Relaxed surfaces of RuSi (P213)

Miller indices refer to the conventional cell with roughly a = 4.7 Å. A slab's termination, or an adsorbate's site, needn't be the most stable one. Unless it was free, the lattice is the bulk crystal's, which may come from another functional.

A (201) slab (20 Ru and 20 Si atoms), relaxed in r2SCAN:
40
Lattice="4.7052 0 0 0 10.5213 0 0 0 23.5208" pbc="T T F"
Si 2.848 3.685 7.333
Ru 1.793 8.872 7.365
Ru 2.87 6.089 7.548
Si 1.846 0.785 7.566
Si 4.275 9.705 7.615
Si 0.482 6.816 7.749
Ru 0.512 4.371 7.826
Ru 4.112 1.679 7.872
Si 2.746 7.818 9.298
Ru 1.803 2.358 9.407
Ru 2.88 10.238 9.518
Si 1.955 5.095 9.566
Si 4.282 3.262 9.679
Ru 4.206 6.011 9.924
Ru 0.561 8.664 9.925
Si 0.398 0.539 9.993
Si 2.772 1.535 11.464
Ru 2.928 3.954 11.502
Ru 1.83 6.593 11.457
Si 1.952 9.295 11.737
Si 4.305 7.539 11.784
Ru 0.575 2.359 12.018
Si 0.42 4.778 12.057
Ru 4.182 10.241 12.064
Si 2.75 5.774 13.528
Ru 1.854 0.302 13.596
Ru 2.913 8.17 13.595
Si 1.93 3.051 13.842
Si 4.308 1.218 13.955
Ru 0.528 6.596 14.003
Ru 4.156 3.955 14.113
Si 0.394 9.016 14.223
Ru 1.76 4.634 15.649
Ru 2.864 1.942 15.694
Si 2.835 10.018 15.771
Si 1.922 7.129 15.906
Ru 0.517 0.224 15.973
Si 4.199 5.528 15.955
Si 0.495 2.627 16.187
Ru 4.146 7.962 16.156

A (210) slab (20 Ru and 20 Si atoms), relaxed in r2SCAN:
40
Lattice="4.7052 0 0 0 10.5213 0 0 0 25.3096" pbc="T T F"
Si 2.831 1.436 7.572
Si 1.829 5.462 8.028
Ru 0.447 1.824 8.172
Ru 1.956 9.901 8.327
Ru 4.177 5.973 8.723
Ru 2.845 3.421 8.873
Si 4.331 10.245 8.934
Si 2.781 7.846 9.253
Si 0.422 3.761 9.565
Si 1.925 1.237 9.977
Ru 0.572 8.194 10.272
Ru 1.761 5.615 10.39
Ru 4.15 1.826 10.814
Ru 2.935 9.717 10.892
Si 4.236 6.161 11.076
Si 2.755 3.642 11.397
Si 0.43 10.037 11.793
Si 1.944 7.561 12.086
Ru 1.794 1.355 12.395
Ru 0.577 3.962 12.359
Ru 4.147 8.114 12.915
Ru 2.93 5.507 12.95
Si 4.297 1.908 13.224
Si 2.782 9.954 13.517
Si 0.403 5.827 13.913
Si 1.884 3.308 14.233
Ru 0.582 10.273 14.418
Ru 1.797 7.643 14.495
Ru 4.113 3.854 14.919
Ru 2.924 1.275 15.038
Si 4.278 8.232 15.332
Si 2.774 5.708 15.745
Si 0.428 1.623 16.056
Ru 0.492 6.049 16.437
Si 1.978 9.746 16.375
Ru 1.824 3.496 16.587
Ru 4.309 10.089 16.983
Ru 2.8 7.645 17.137
Si 4.182 4.007 17.282
Si 0.478 8.033 17.737

A (321) slab (36 Ru and 36 Si atoms), relaxed in r2SCAN with the first 31 atoms held:
72
Lattice="8.1497 0 0 2.7166 10.1645 0 0 0 25.5808" pbc="T T F"
Ru 7.822 6.322 10.711
Si 9.746 7.769 10.826
Ru 3.7 0.363 11.014
Si 6.078 0.363 11.014
Ru 2.389 2.929 11.036
Si 4.313 8.84 10.983
Si 4.313 4.81 11.234
Ru 7.822 2.003 11.296
Ru 5.105 2.692 11.968
Si 7.029 4.139 12.083
Si 1.596 5.209 12.24
Ru 3.7 6.897 12.272
Si 6.078 6.897 12.272
Ru 10.538 9.463 12.293
Si 1.596 1.18 12.492
Ru 7.822 8.537 12.554
Ru 5.105 9.226 13.226
Si 4.313 0.508 13.341
Si 7.029 1.579 13.498
Ru 0.984 3.267 13.529
Si 3.362 3.267 13.529
Ru 7.822 5.833 13.551
Si 9.746 7.714 13.749
Ru 5.105 4.907 13.811
Ru 2.389 5.596 14.483
Si 4.313 7.043 14.598
Ru 5.105 2.203 14.808
Si 7.029 8.113 14.755
Si 3.362 9.801 14.787
Ru 9.134 9.801 14.787
Si 7.029 4.084 15.007
Si 9.789 9.706 7.287
Ru 0.801 1.114 7.417
Si 3.268 1.156 7.45
Ru 5.154 2.765 7.599
Ru 7.917 3.777 7.569
Si 9.526 5.47 7.659
Ru 2.396 3.36 8.205
Si 4.309 4.762 8.375
Si 7.129 5.899 8.414
Ru 9.164 7.618 8.464
Ru 5.126 0.07 8.577
Si 3.343 7.718 8.615
Si 6.978 1.834 8.697
Ru 5.088 9.328 8.791
Ru 10.569 9.906 9.549
Si 1.585 1.241 9.608
Si 4.337 2.275 9.705
Ru 5.124 6.544 9.657
Ru 6.386 3.986 9.803
Si 8.772 4.015 9.784
Si 7.027 8.391 9.788
Ru 2.398 5.631 10.044
Ru 2.414 1.298 14.958
Ru 7.817 1.835 15.818
Ru 6.351 6.218 15.937
Si 1.557 3.358 15.966
Si 4.251 4.445 15.958
Si 8.783 6.275 16.095
Ru 5.139 8.83 16.076
Ru 2.445 7.835 16.237
Si 4.339 0.394 16.323
Ru 7.84 8.425 16.971
Si 9.754 9.929 17.054
Si 1.733 0.866 17.177
Ru 3.68 2.494 17.194
Ru 2.401 5.126 17.237
Si 6.062 2.727 17.32
Ru 7.867 4.344 17.322
Si 4.261 6.982 17.457
Ru 5.117 4.931 18.044
Si 7.017 6.445 18.191
